Relaxed crystal structures

SrMn3O6 (R3), relaxed in r2SCAN:
{"group": "R3", "cell": {"a": 5.034, "c": 17.593}, "sites": [["Sr", "3a", 0, 0, 0.345], ["Mn", "3a", 0, 0, 0.5239], ["Mn", "3a", 0, 0, 0.1668], ["Mn", "3a", 0, 0, 0.8381], ["O", "9b", 0.3295, 0.0404, 0.231], ["O", "9b", 0.6693, 0.9844, 0.7803]]}
